Relaxed structures: P6/mmm NdGa2(10-11) on Pnma TiSi(001)

6 cells of NdGa2(10-11) on 6 of TiSi(001), with [10-1-2] along [010]; the film is strained by +2.4% and −3.6% in the plane and +0.5% along its normal. The learned potential PET-MAD placed the film on the substrate, for up to three pairs of terminations. DFT then relaxed up to 6 Å on each side of the interface, with the rest of the substrate held and the rest of the film rigid, and the same atoms of each slab alone.

The interface (60 Ga, 30 Nd, 60 Si and 60 Ti atoms), relaxed in r2SCAN+rVV10:
210
Lattice="10.8808 0 0 0 12.9997 0 0 0 38.4" pbc="T T F"
Si 2.719 0.216 6.671
Si 6.346 0.216 6.671
Si 9.973 0.216 6.671
Si 2.719 6.716 6.671
Si 6.346 6.716 6.671
Si 9.973 6.716 6.671
Ti 0.904 1.908 6.769
Ti 4.531 1.908 6.769
Ti 8.158 1.908 6.769
Ti 0.904 8.408 6.769
Ti 4.531 8.408 6.769
Ti 8.158 8.408 6.769
Si 2.718 3.554 7.596
Si 6.345 3.554 7.596
Si 9.972 3.554 7.596
Si 2.718 10.054 7.596
Si 6.345 10.054 7.596
Si 9.972 10.054 7.596
Ti 0.905 5.382 7.831
Ti 4.532 5.382 7.831
Ti 8.159 5.382 7.831
Ti 0.905 11.882 7.831
Ti 4.532 11.882 7.831
Ti 8.159 11.882 7.831
Ti 2.719 1.163 9.119
Ti 6.346 1.163 9.119
Ti 9.973 1.163 9.119
Ti 2.719 7.663 9.119
Ti 6.346 7.663 9.119
Ti 9.973 7.663 9.119
Si 0.906 2.981 9.154
Si 4.533 2.981 9.154
Si 8.159 2.981 9.154
Si 0.906 9.481 9.154
Si 4.533 9.481 9.154
Si 8.159 9.481 9.154
Si 0.906 6.213 10.23
Si 4.533 6.213 10.23
Si 8.16 6.213 10.23
Si 0.906 12.713 10.23
Si 4.533 12.713 10.23
Si 8.16 12.713 10.23
Ti 2.72 4.403 10.279
Ti 6.347 4.403 10.279
Ti 9.974 4.403 10.279
Ti 2.72 10.903 10.279
Ti 6.347 10.903 10.279
Ti 9.974 10.903 10.279
Si 2.72 0.286 11.649
Si 6.347 0.286 11.649
Si 9.974 0.286 11.649
Ti 0.907 2.107 11.567
Ti 4.534 2.107 11.567
Ti 8.161 2.107 11.567
Si 2.72 6.786 11.649
Si 6.347 6.786 11.649
Si 9.974 6.786 11.649
Ti 0.907 8.607 11.567
Ti 4.534 8.607 11.567
Ti 8.161 8.607 11.567
Si 2.72 3.536 12.699
Si 6.347 3.536 12.699
Si 9.974 3.536 12.699
Si 2.72 10.036 12.699
Si 6.347 10.036 12.699
Si 9.974 10.036 12.699
Ti 0.907 11.843 12.746
Ti 4.539 11.841 12.749
Ti 0.903 5.353 12.776
Ti 4.535 5.357 12.79
Ti 8.16 5.36 12.794
Ti 8.162 11.852 12.785
Ti 2.726 1.163 14.013
Ti 6.371 1.163 14.075
Ti 9.957 1.161 14.057
Si 0.9 2.981 14.129
Ti 2.713 7.639 14.09
Ti 6.345 7.645 14.083
Ti 9.98 7.638 14.085
Si 0.908 9.477 14.107
Si 4.536 2.971 14.154
Si 8.159 2.98 14.173
Si 4.526 9.455 14.161
Si 8.175 9.45 14.165
Si 0.881 12.739 15.113
Si 4.571 12.728 15.119
Si 0.902 6.212 15.194
Si 4.542 6.228 15.231
Si 8.142 6.237 15.246
Ti 6.365 10.929 15.169
Si 8.177 12.722 15.225
Ti 2.719 4.404 15.301
Ti 6.341 4.362 15.342
Ti 9.96 4.421 15.303
Ti 2.704 10.887 15.322
Ti 10.001 10.9 15.293
Si 2.743 0.317 16.449
Ti 0.966 8.646 16.442
Ti 0.871 2.107 16.491
Ti 4.559 2.104 16.566
Ti 8.117 2.087 16.603
Ti 4.498 8.603 16.603
Ti 8.217 8.63 16.633
Si 6.356 0.232 16.716
Si 9.975 0.314 16.675
Si 2.667 6.798 16.754
Si 6.335 6.793 16.778
Si 10.012 6.813 16.752
Si 6.343 10.049 17.472
Ti 4.484 11.742 17.515
Ti 4.457 5.197 17.642
Ti 1.003 11.955 17.596
Si 2.623 3.408 17.703
Si 9.941 3.442 17.714
Ti 0.869 5.174 17.677
Ti 8.135 5.261 17.722
Si 10.215 10.017 17.736
Ti 8.227 11.695 17.74
Si 6.339 3.414 17.907
Si 2.673 9.938 18.009
Ga 2.801 0.799 18.867
Ga 9.357 0.674 19.28
Ga 3.926 7.279 19.332
Ga 4.211 2.955 19.543
Nd 0.526 7.623 19.744
Ga 8.959 9.472 19.663
Nd 6.085 0.668 19.768
Ga 8.301 2.989 19.944
Ga 9.824 5.066 19.852
Ga 3.646 11.579 19.922
Ga 2.716 5.089 19.995
Nd 0.727 2.65 20.144
Ga 8.283 7.125 20.112
Nd 5.95 9.435 20.162
Nd 6.045 5.189 20.332
Nd 0.522 11.515 20.322
Ga 8.304 11.657 20.536
Ga 2.975 9.292 20.662
Ga 6.956 2.86 22.288
Ga 1.542 5.024 22.34
Ga 6.93 7.235 22.348
Ga 1.541 0.696 22.367
Ga 1.32 9.327 22.424
Ga 6.741 11.596 22.37
Nd 3.741 2.902 22.746
Nd 9.18 0.698 22.768
Nd 9.189 5.022 22.824
Nd 3.715 7.211 22.791
Nd 9.142 9.414 22.809
Nd 3.682 11.472 22.913
Ga 6.014 0.758 23.21
Ga 0.598 2.859 23.238
Ga 0.551 7.155 23.183
Ga 6.071 5.025 23.296
Ga 6.077 9.384 23.296
Ga 0.621 11.555 23.314
Ga 4.553 0.705 25.174
Ga 9.993 2.872 25.174
Ga 4.553 5.038 25.174
Ga 9.993 7.205 25.174
Ga 4.553 9.372 25.174
Ga 9.993 11.538 25.174
Nd 1.4 0.704 25.588
Nd 6.84 2.87 25.588
Nd 1.4 5.037 25.588
Nd 6.84 7.204 25.588
Nd 1.4 9.37 25.588
Nd 6.84 11.537 25.588
Ga 9.13 0.706 26.01
Ga 3.689 2.872 26.01
Ga 9.13 5.039 26.01
Ga 3.689 7.205 26.01
Ga 9.13 9.372 26.01
Ga 3.689 11.539 26.01
Ga 7.668 0.7 28.033
Ga 2.228 2.866 28.033
Ga 7.668 5.033 28.033
Ga 2.228 7.2 28.033
Ga 7.668 9.366 28.033
Ga 2.228 11.533 28.033
Nd 4.543 0.7 28.365
Nd 9.983 2.867 28.365
Nd 4.543 5.034 28.365
Nd 9.983 7.2 28.365
Nd 4.543 9.367 28.365
Nd 9.983 11.533 28.365
Ga 1.482 0.701 29.076
Ga 6.922 2.867 29.076
Ga 1.482 5.034 29.076
Ga 6.922 7.2 29.076
Ga 1.482 9.367 29.076
Ga 6.922 11.534 29.076
Ga 10.489 0.696 30.749
Ga 5.048 2.862 30.749
Ga 10.489 5.029 30.749
Ga 5.048 7.195 30.749
Ga 10.489 9.362 30.749
Ga 5.048 11.529 30.749
Nd 7.452 0.698 31.375
Nd 2.012 2.865 31.375
Nd 7.452 5.032 31.375
Nd 2.012 7.198 31.375
Nd 7.452 9.365 31.375
Nd 2.012 11.531 31.375
Ga 4.072 0.696 31.581
Ga 9.512 2.863 31.581
Ga 4.072 5.029 31.581
Ga 9.512 7.196 31.581
Ga 4.072 9.362 31.581
Ga 9.512 11.529 31.581

The strained slab of P6/mmm NdGa2(10-11) alone (60 Ga and 30 Nd atoms), relaxed in r2SCAN+rVV10:
90
Lattice="10.8808 0 0 0 12.9997 0 0 0 25.6" pbc="T T F"
Ga 9.548 0.741 6.928
Ga 4.108 2.907 6.926
Ga 9.549 5.074 6.928
Ga 4.107 7.241 6.926
Ga 9.549 9.407 6.928
Ga 4.107 11.574 6.926
Nd 6.182 0.741 7.206
Nd 0.741 2.907 7.206
Nd 6.182 5.074 7.206
Nd 0.742 7.241 7.206
Nd 6.182 9.407 7.206
Nd 0.742 11.574 7.206
Ga 3.124 0.741 7.735
Ga 8.563 2.907 7.735
Ga 3.124 5.074 7.736
Ga 8.563 7.241 7.735
Ga 3.124 9.407 7.736
Ga 8.563 11.574 7.735
Ga 1.372 0.741 9.483
Ga 6.813 2.907 9.484
Ga 1.372 5.074 9.483
Ga 6.814 7.24 9.485
Ga 1.371 9.407 9.483
Ga 6.814 11.574 9.485
Nd 9.167 0.741 10.072
Nd 3.726 2.907 10.071
Nd 9.167 5.074 10.072
Nd 3.727 7.241 10.071
Nd 9.167 9.407 10.072
Nd 3.727 11.574 10.071
Ga 6.111 0.74 10.483
Ga 0.672 2.907 10.484
Ga 6.111 5.074 10.483
Ga 0.672 7.24 10.484
Ga 6.111 9.407 10.483
Ga 0.672 11.573 10.484
Ga 4.578 0.742 12.376
Ga 10.018 2.909 12.376
Ga 4.578 5.075 12.376
Ga 10.018 7.242 12.376
Ga 4.578 9.408 12.376
Ga 10.018 11.575 12.376
Nd 1.425 0.74 12.791
Nd 6.865 2.907 12.791
Nd 1.425 5.074 12.791
Nd 6.865 7.24 12.791
Nd 1.425 9.407 12.791
Nd 6.865 11.573 12.791
Ga 9.154 0.742 13.212
Ga 3.714 2.909 13.212
Ga 9.154 5.075 13.212
Ga 3.714 7.242 13.212
Ga 9.154 9.409 13.212
Ga 3.714 11.575 13.212
Ga 7.693 0.737 15.235
Ga 2.253 2.903 15.235
Ga 7.693 5.07 15.235
Ga 2.253 7.237 15.235
Ga 7.693 9.403 15.235
Ga 2.253 11.57 15.235
Nd 4.568 0.737 15.567
Nd 10.008 2.904 15.567
Nd 4.568 5.07 15.567
Nd 10.008 7.237 15.567
Nd 4.568 9.403 15.567
Nd 10.008 11.57 15.567
Ga 1.507 0.737 16.278
Ga 6.947 2.904 16.278
Ga 1.507 5.07 16.278
Ga 6.947 7.237 16.278
Ga 1.507 9.404 16.278
Ga 6.947 11.57 16.278
Ga 10.514 0.732 17.951
Ga 5.073 2.899 17.951
Ga 10.514 5.066 17.951
Ga 5.073 7.232 17.951
Ga 10.514 9.399 17.951
Ga 5.073 11.565 17.951
Nd 7.477 0.735 18.578
Nd 2.037 2.902 18.578
Nd 7.477 5.068 18.578
Nd 2.037 7.235 18.578
Nd 7.477 9.401 18.578
Nd 2.037 11.568 18.578
Ga 4.097 0.733 18.783
Ga 9.537 2.899 18.783
Ga 4.097 5.066 18.783
Ga 9.537 7.232 18.783
Ga 4.097 9.399 18.783
Ga 9.537 11.566 18.783
